Relaxed structures from a DFT study of Al(N(CH3)2)2(Me-amd) adsorbed on Al/Rh-terminated RhAl(110)

They can include metastable forms and reference structures, such as a clean host or a free molecule. Learned potentials proposed many of the starting structures, and made any amorphous part.

A slab (Al57C8H21N4Rh56), relaxed in rev-vdW-DF2 with the first 56 atoms held:
146
Lattice="14.6469 0 0 -4.8823 12.0831 0 0 0 25" pbc="T T F"
Al 3.662 0 6
Al 10.985 0 6
Rh 1.221 0.863 6
Rh 8.544 0.863 6
Al 6.103 1.726 6
Al 13.426 1.726 6
Rh 3.662 2.589 6
Rh 10.985 2.589 6
Al 1.221 3.452 6
Al 8.544 3.452 6
Rh -1.221 4.315 6
Rh 6.103 4.315 6
Al 3.662 5.178 6
Al 10.985 5.178 6
Rh 1.221 6.042 6
Rh 8.544 6.042 6
Al -1.221 6.905 6
Al 6.103 6.905 6
Rh 3.662 7.768 6
Rh 10.985 7.768 6
Al 1.221 8.631 6
Al 8.544 8.631 6
Rh -1.221 9.494 6
Rh 6.103 9.494 6
Al -3.662 10.357 6
Al 3.662 10.357 6
Rh 1.221 11.22 6
Rh 8.544 11.22 6
Al 0 0 8.114
Al 7.323 0 8.114
Rh 4.882 0.863 8.114
Rh 12.206 0.863 8.114
Al 2.441 1.726 8.114
Al 9.765 1.726 8.114
Rh 0 2.589 8.114
Rh 7.323 2.589 8.114
Al 4.882 3.452 8.114
Al 12.206 3.452 8.114
Rh 2.441 4.315 8.114
Rh 9.765 4.315 8.114
Al 0 5.178 8.114
Al 7.323 5.178 8.114
Rh -2.441 6.042 8.114
Rh 4.882 6.042 8.114
Al 2.441 6.905 8.114
Al 9.765 6.905 8.114
Rh 0 7.768 8.114
Rh 7.323 7.768 8.114
Al -2.441 8.631 8.114
Al 4.882 8.631 8.114
Rh 2.441 9.494 8.114
Rh 9.765 9.494 8.114
Al 0 10.357 8.114
Al 7.323 10.357 8.114
Rh -2.441 11.22 8.114
Rh 4.882 11.22 8.114
Al 3.671 0.002 10.229
Rh 1.199 0.869 10.219
Rh 8.544 0.861 10.179
Al 6.106 1.728 10.239
Rh 3.666 2.597 10.171
Rh 10.995 2.586 10.193
Al 8.54 3.448 10.217
Rh -1.215 4.279 10.224
Rh 6.1 4.317 10.178
Al 3.667 5.185 10.235
Al 10.984 5.17 10.233
Rh 1.226 6.039 10.178
Rh 8.531 6.053 10.164
Al -1.214 6.9 10.223
Al 6.099 6.907 10.239
Rh 3.66 7.773 10.182
Rh 10.985 7.766 10.163
Al 1.225 8.634 10.239
Al 8.53 8.63 10.222
Rh -1.214 9.489 10.173
Rh 6.1 9.498 10.182
Al -3.665 10.361 10.228
Al 3.664 10.361 10.241
Rh 1.222 11.224 10.183
Rh 8.543 11.23 10.195
Al 6.1 12.082 10.229
Al 13.433 1.733 10.299
Al 1.21 3.444 10.262
Rh 4.894 0.871 12.249
Rh 7.331 2.592 12.236
Rh 2.46 4.331 12.241
Rh 9.712 4.332 12.201
Rh 4.88 6.048 12.246
Rh -2.446 6.06 12.215
Rh 0.008 7.77 12.243
Rh 7.314 7.773 12.244
Rh 9.757 9.45 12.205
Rh 2.444 9.503 12.244
Rh -2.407 11.201 12.213
Rh 4.892 11.229 12.244
Rh 12.228 0.882 12.312
Al 2.486 1.736 12.304
Al -0.006 5.193 12.343
Al 7.333 0.014 12.424
Al 9.782 1.72 12.386
Rh 0.007 2.592 12.398
Al 4.908 3.462 12.427
Al 7.301 5.191 12.421
Al 2.447 6.921 12.422
Al 9.748 6.886 12.385
Al -2.424 8.619 12.361
Al 4.888 8.636 12.422
Al 0.012 10.36 12.423
Al 7.319 10.375 12.409
Al 9.739 12.033 12.558
Al 12.087 3.506 12.702
H 9.846 9.917 14.533
N -4.341 11.957 14.463
Al 12.985 1.697 14.576
N 0.346 2.162 14.708
N 12.029 3.415 14.75
H -1.308 5.096 14.916
H 10.348 2.102 14.984
H 9.953 3.845 15.04
H 0.393 4.244 15.005
C 0.868 0.967 15.134
C -4.255 10.662 15.147
H 1.97 3.476 15.156
H 6.861 11.152 15.21
C 10.703 3.086 15.33
H -3.22 10.301 15.251
C 0.898 3.355 15.381
C 12.474 4.651 15.423
H 11.668 5.405 15.386
N 12.67 0.734 16.106
H 9.903 10.712 16.133
H 2.629 1.589 16.169
C 7.004 11.606 16.203
C 1.77 0.919 16.331
H 10.766 3.046 16.431
H 0.759 3.31 16.475
H 12.727 4.467 16.483
H -2.729 11.993 16.501
H 5.99 11.788 16.625
H 7.489 10.85 16.858
H 1.251 1.261 17.239
H 13.446 2.277 17.327
C 12.876 1.336 17.406
H 11.921 1.574 17.926
H 13.439 0.663 18.09

A slab (Al57C8H21N4Rh56), relaxed in rev-vdW-DF2 with the first 56 atoms held:
146
Lattice="14.6469 0 0 -4.8823 12.0831 0 0 0 25" pbc="T T F"
Al 3.662 0 6
Al 10.985 0 6
Rh 1.221 0.863 6
Rh 8.544 0.863 6
Al 6.103 1.726 6
Al 13.426 1.726 6
Rh 3.662 2.589 6
Rh 10.985 2.589 6
Al 1.221 3.452 6
Al 8.544 3.452 6
Rh -1.221 4.315 6
Rh 6.103 4.315 6
Al 3.662 5.178 6
Al 10.985 5.178 6
Rh 1.221 6.042 6
Rh 8.544 6.042 6
Al -1.221 6.905 6
Al 6.103 6.905 6
Rh 3.662 7.768 6
Rh 10.985 7.768 6
Al 1.221 8.631 6
Al 8.544 8.631 6
Rh -1.221 9.494 6
Rh 6.103 9.494 6
Al -3.662 10.357 6
Al 3.662 10.357 6
Rh 1.221 11.22 6
Rh 8.544 11.22 6
Al 0 0 8.114
Al 7.323 0 8.114
Rh 4.882 0.863 8.114
Rh 12.206 0.863 8.114
Al 2.441 1.726 8.114
Al 9.765 1.726 8.114
Rh 0 2.589 8.114
Rh 7.323 2.589 8.114
Al 4.882 3.452 8.114
Al 12.206 3.452 8.114
Rh 2.441 4.315 8.114
Rh 9.765 4.315 8.114
Al 0 5.178 8.114
Al 7.323 5.178 8.114
Rh -2.441 6.042 8.114
Rh 4.882 6.042 8.114
Al 2.441 6.905 8.114
Al 9.765 6.905 8.114
Rh 0 7.768 8.114
Rh 7.323 7.768 8.114
Al -2.441 8.631 8.114
Al 4.882 8.631 8.114
Rh 2.441 9.494 8.114
Rh 9.765 9.494 8.114
Al 0 10.357 8.114
Al 7.323 10.357 8.114
Rh -2.441 11.22 8.114
Rh 4.882 11.22 8.114
Al 3.668 0.001 10.236
Rh 1.227 0.867 10.182
Rh 8.542 0.868 10.17
Al 6.104 1.727 10.235
Al 13.428 1.718 10.239
Rh 3.659 2.588 10.18
Rh 10.991 2.574 10.175
Al 1.217 3.452 10.236
Al 8.537 3.469 10.24
Rh -1.22 4.307 10.174
Rh 6.107 4.322 10.201
Al 3.656 5.176 10.228
Al 10.973 5.182 10.24
Rh 1.216 6.041 10.181
Rh 8.54 6.051 10.197
Al -1.219 6.905 10.227
Al 6.098 6.892 10.223
Rh 3.654 7.77 10.178
Rh 10.976 7.767 10.206
Al 1.224 8.636 10.241
Al 8.554 8.644 10.234
Rh -1.217 9.498 10.179
Rh 6.11 9.484 10.167
Al -3.665 10.361 10.232
Al 3.67 10.356 10.237
Rh 1.225 11.221 10.181
Rh 8.537 11.225 10.183
Al 6.106 12.058 10.241
Rh 12.202 0.833 12.246
Rh 4.886 0.856 12.245
Rh 0.003 2.592 12.247
Rh 7.314 2.591 12.24
Rh 2.434 4.314 12.238
Rh 9.754 4.32 12.23
Rh -2.418 6.039 12.223
Rh 4.858 6.057 12.215
Rh 0.002 7.77 12.243
Rh 7.328 7.785 12.243
Rh 2.451 9.498 12.248
Rh 9.729 9.536 12.233
Rh -2.432 11.225 12.238
Rh 4.891 11.21 12.235
Al 7.337 0.003 12.416
Al 14.643 0.001 12.373
Al 2.446 1.729 12.418
Al 9.748 1.731 12.36
Al 4.88 3.439 12.366
Al 12.197 3.441 12.373
Al 0.002 5.179 12.417
Al 2.431 6.919 12.401
Al -2.436 8.637 12.351
Al 4.911 8.646 12.398
Al 0.014 10.356 12.42
Al 7.303 5.18 12.721
Al 9.815 6.912 12.664
Al 7.261 10.222 12.977
H 12.308 0.456 14.382
H 5.125 6.318 14.633
Al 7.807 7.273 14.555
N 9.755 7.149 14.74
H 9.789 9.29 14.661
N 7.078 5.459 14.806
H 10.305 5.115 15.017
N 7.14 10.535 14.97
H 5.144 4.58 15.056
H -3.294 8.529 15.07
H 8.69 4.122 15.192
C 5.661 5.543 15.218
C 10.261 8.452 15.216
C 7.013 11.971 15.25
H 10.849 0.216 15.368
H 7.079 3.441 15.446
H 11.579 6.283 15.384
C 10.492 6.098 15.467
C 7.689 4.354 15.572
N 7.255 8.402 15.988
C 6.994 9.725 16.022
H 12.49 0.198 16.124
H 5.568 5.793 16.291
H 10.05 8.592 16.294
H 10.224 6.074 16.541
H 7.748 4.578 16.654
H 7.759 6.696 17.099
H 5.839 11.151 17.164
C 7.31 7.685 17.269
C 6.519 10.311 17.335
H 6.315 7.515 17.714
H 5.992 9.565 17.937
H 7.365 10.686 17.933
H 7.94 8.202 18.01

A slab (Al57C8H21N4Rh56), relaxed in rev-vdW-DF2 with the first 56 atoms held:
146
Lattice="14.6469 0 0 -4.8823 12.0831 0 0 0 25" pbc="T T F"
Al 3.662 0 6
Al 10.985 0 6
Rh 1.221 0.863 6
Rh 8.544 0.863 6
Al 6.103 1.726 6
Al 13.426 1.726 6
Rh 3.662 2.589 6
Rh 10.985 2.589 6
Al 1.221 3.452 6
Al 8.544 3.452 6
Rh -1.221 4.315 6
Rh 6.103 4.315 6
Al 3.662 5.178 6
Al 10.985 5.178 6
Rh 1.221 6.042 6
Rh 8.544 6.042 6
Al -1.221 6.905 6
Al 6.103 6.905 6
Rh 3.662 7.768 6
Rh 10.985 7.768 6
Al 1.221 8.631 6
Al 8.544 8.631 6
Rh -1.221 9.494 6
Rh 6.103 9.494 6
Al -3.662 10.357 6
Al 3.662 10.357 6
Rh 1.221 11.22 6
Rh 8.544 11.22 6
Al 0 0 8.114
Al 7.323 0 8.114
Rh 4.882 0.863 8.114
Rh 12.206 0.863 8.114
Al 2.441 1.726 8.114
Al 9.765 1.726 8.114
Rh 0 2.589 8.114
Rh 7.323 2.589 8.114
Al 4.882 3.452 8.114
Al 12.206 3.452 8.114
Rh 2.441 4.315 8.114
Rh 9.765 4.315 8.114
Al 0 5.178 8.114
Al 7.323 5.178 8.114
Rh -2.441 6.042 8.114
Rh 4.882 6.042 8.114
Al 2.441 6.905 8.114
Al 9.765 6.905 8.114
Rh 0 7.768 8.114
Rh 7.323 7.768 8.114
Al -2.441 8.631 8.114
Al 4.882 8.631 8.114
Rh 2.441 9.494 8.114
Rh 9.765 9.494 8.114
Al 0 10.357 8.114
Al 7.323 10.357 8.114
Rh -2.441 11.22 8.114
Rh 4.882 11.22 8.114
Al 3.653 0.009 10.233
Al 10.982 0.002 10.23
Rh 1.216 0.877 10.206
Rh 8.542 0.867 10.181
Al 6.106 1.728 10.228
Al 13.422 1.712 10.235
Rh 3.64 2.606 10.213
Rh 10.983 2.597 10.178
Al 8.548 3.457 10.241
Rh -1.213 4.307 10.171
Rh 6.104 4.32 10.18
Al 10.991 5.181 10.239
Rh 1.236 6.011 10.193
Rh 8.545 6.042 10.181
Al -1.222 6.899 10.235
Al 6.109 6.908 10.233
Rh 3.663 7.768 10.176
Rh 10.986 7.769 10.17
Al 1.215 8.629 10.234
Al 8.542 8.63 10.228
Rh -1.219 9.489 10.168
Rh 6.097 9.493 10.177
Al -3.67 10.369 10.236
Al 3.656 10.36 10.235
Rh 1.223 11.214 10.172
Rh 8.547 11.228 10.201
Al 1.234 3.447 10.283
Al 3.661 5.173 10.256
Rh 4.902 0.87 12.213
Rh 12.178 0.88 12.227
Rh 7.329 2.596 12.247
Rh 9.773 4.321 12.246
Rh 4.899 6.064 12.233
Rh 12.2 6.05 12.241
Rh -0.009 7.762 12.238
Rh 7.327 7.766 12.243
Rh 2.439 9.504 12.244
Rh 9.754 9.48 12.227
Rh -2.453 11.225 12.217
Rh 4.872 11.225 12.235
Rh -0.04 2.582 12.285
Al 2.419 6.949 12.334
Al 7.318 0.008 12.422
Al 9.755 1.741 12.408
Al 4.911 3.446 12.353
Al 12.219 3.469 12.435
Rh 2.442 4.363 12.388
Al -0.03 5.161 12.402
Al 7.339 5.182 12.424
Al 9.765 6.908 12.422
Al -2.447 8.637 12.391
Al 4.886 8.649 12.41
Al 7.316 10.346 12.361
Al -0.006 10.353 12.376
Al 2.448 1.748 12.616
Al 9.734 12.045 12.723
N 2.752 4.238 14.532
Al 0.373 1.98 14.643
H -1.784 12 14.642
H 12.454 0.902 14.705
N 2.464 1.919 14.68
H 3.897 5.989 14.676
N 14.441 0.099 14.786
H 2.163 6.201 15.027
H -3.425 10.886 15.102
H 7.662 11.233 15.051
C 13.031 0.123 15.241
H -0.444 4.756 15.151
C 3.024 5.528 15.173
C 3.147 0.772 15.334
C 2.763 3.158 15.265
H 9.64 10.142 15.356
H 4.214 0.995 15.49
C -4.426 11.071 15.503
N -0.103 2.919 16.131
C -0.501 4.309 16.156
H 3.236 5.46 16.247
H 12.966 0.331 16.323
H 2.687 0.476 16.289
H -1.544 4.441 16.512
H -4.362 11.266 16.589
C 3.073 3.193 16.743
H 0.146 4.914 16.831
H 4.133 3.44 16.917
H 2.864 2.233 17.219
H 2.458 3.95 17.247
H 0.138 1.271 17.435
C -0.213 2.315 17.443
H 13.39 2.315 17.823
H 0.395 2.859 18.199

A slab (Al57C8H21N4Rh56), relaxed in rev-vdW-DF2 with the first 56 atoms held:
146
Lattice="14.6469 0 0 -4.8823 12.0831 0 0 0 25" pbc="T T F"
Al 3.662 0 6
Al 10.985 0 6
Rh 1.221 0.863 6
Rh 8.544 0.863 6
Al 6.103 1.726 6
Al 13.426 1.726 6
Rh 3.662 2.589 6
Rh 10.985 2.589 6
Al 1.221 3.452 6
Al 8.544 3.452 6
Rh -1.221 4.315 6
Rh 6.103 4.315 6
Al 3.662 5.178 6
Al 10.985 5.178 6
Rh 1.221 6.042 6
Rh 8.544 6.042 6
Al -1.221 6.905 6
Al 6.103 6.905 6
Rh 3.662 7.768 6
Rh 10.985 7.768 6
Al 1.221 8.631 6
Al 8.544 8.631 6
Rh -1.221 9.494 6
Rh 6.103 9.494 6
Al -3.662 10.357 6
Al 3.662 10.357 6
Rh 1.221 11.22 6
Rh 8.544 11.22 6
Al 0 0 8.114
Al 7.323 0 8.114
Rh 4.882 0.863 8.114
Rh 12.206 0.863 8.114
Al 2.441 1.726 8.114
Al 9.765 1.726 8.114
Rh 0 2.589 8.114
Rh 7.323 2.589 8.114
Al 4.882 3.452 8.114
Al 12.206 3.452 8.114
Rh 2.441 4.315 8.114
Rh 9.765 4.315 8.114
Al 0 5.178 8.114
Al 7.323 5.178 8.114
Rh -2.441 6.042 8.114
Rh 4.882 6.042 8.114
Al 2.441 6.905 8.114
Al 9.765 6.905 8.114
Rh 0 7.768 8.114
Rh 7.323 7.768 8.114
Al -2.441 8.631 8.114
Al 4.882 8.631 8.114
Rh 2.441 9.494 8.114
Rh 9.765 9.494 8.114
Al 0 10.357 8.114
Al 7.323 10.357 8.114
Rh -2.441 11.22 8.114
Rh 4.882 11.22 8.114
Al 3.656 -0.001 10.24
Rh 1.224 0.863 10.18
Rh 8.543 0.867 10.191
Al 6.103 1.731 10.234
Al 13.438 1.754 10.213
Rh 3.662 2.591 10.184
Rh 10.988 2.58 10.178
Al 8.558 3.442 10.247
Al 1.223 3.454 10.236
Rh -1.225 4.318 10.197
Rh 6.106 4.32 10.177
Al 10.986 5.147 10.248
Al 3.671 5.178 10.239
Rh 1.232 6.046 10.178
Rh 8.544 6.042 10.174
Al -1.217 6.902 10.232
Al 6.11 6.91 10.241
Rh 3.663 7.765 10.182
Rh 10.99 7.753 10.178
Al 1.219 8.632 10.234
Al 8.539 8.642 10.244
Rh -1.225 9.493 10.181
Rh 6.112 9.492 10.183
Al -3.674 10.355 10.236
Al 3.658 10.353 10.218
Rh 1.21 11.217 10.178
Rh 8.529 11.229 10.18
Al 6.088 12.081 10.229
Rh 4.873 0.866 12.243
Rh 12.192 0.89 12.23
Rh -0.003 2.592 12.231
Rh 7.324 2.588 12.241
Rh 2.457 4.317 12.245
Rh 9.782 4.271 12.249
Rh 4.892 6.04 12.247
Rh 12.201 6.032 12.241
Rh 0.006 7.771 12.239
Rh 2.439 9.496 12.234
Rh 9.751 9.492 12.235
Rh -2.456 11.221 12.244
Rh 4.887 11.202 12.204
Al 7.308 0.009 12.345
Al 0.022 5.171 12.337
Rh 7.328 7.789 12.251
Al 14.607 0.002 12.372
Al 2.427 1.723 12.413
Al 4.899 3.451 12.415
Al 7.345 5.183 12.402
Al 2.454 6.912 12.416
Al 9.749 6.889 12.371
Al -2.453 8.632 12.387
Al 4.899 8.631 12.381
Al -0.007 10.361 12.418
Al 9.721 1.704 12.804
Al 7.337 10.407 12.802
Al 12.197 3.362 12.895
H 12.051 5.709 14.318
Al 11.69 0.612 14.566
H 4.069 11.389 14.664
N 9.832 1.237 14.845
N 12.548 3.731 14.855
N 7.278 10.787 14.882
C -2.028 5.173 15.118
H -1.005 5.584 15.127
H 9.054 9.616 15.077
H 5.371 9.864 15.123
H 9.325 11.375 15.104
H 7.834 0.58 15.204
C 8.874 0.21 15.292
H 10.25 3.265 15.351
H 6.756 8.803 15.446
C 8.64 10.578 15.432
H 8.566 2.756 15.613
C 6.376 9.834 15.563
C 9.62 2.433 15.69
N 12.567 1.641 15.932
C 12.878 2.946 15.889
H 12.112 5.445 16.06
H 4.168 12.014 16.349
H 8.626 10.561 16.535
H 6.297 10.053 16.645
H 9.843 2.218 16.752
H -0.413 4.388 16.751
C -1.045 3.552 17.069
H 12.114 0.035 17.2
C 12.696 0.966 17.228
H 13.736 0.696 17.478
H -0.406 2.81 17.56
H 12.896 3.937 17.824
H 12.288 1.576 18.049
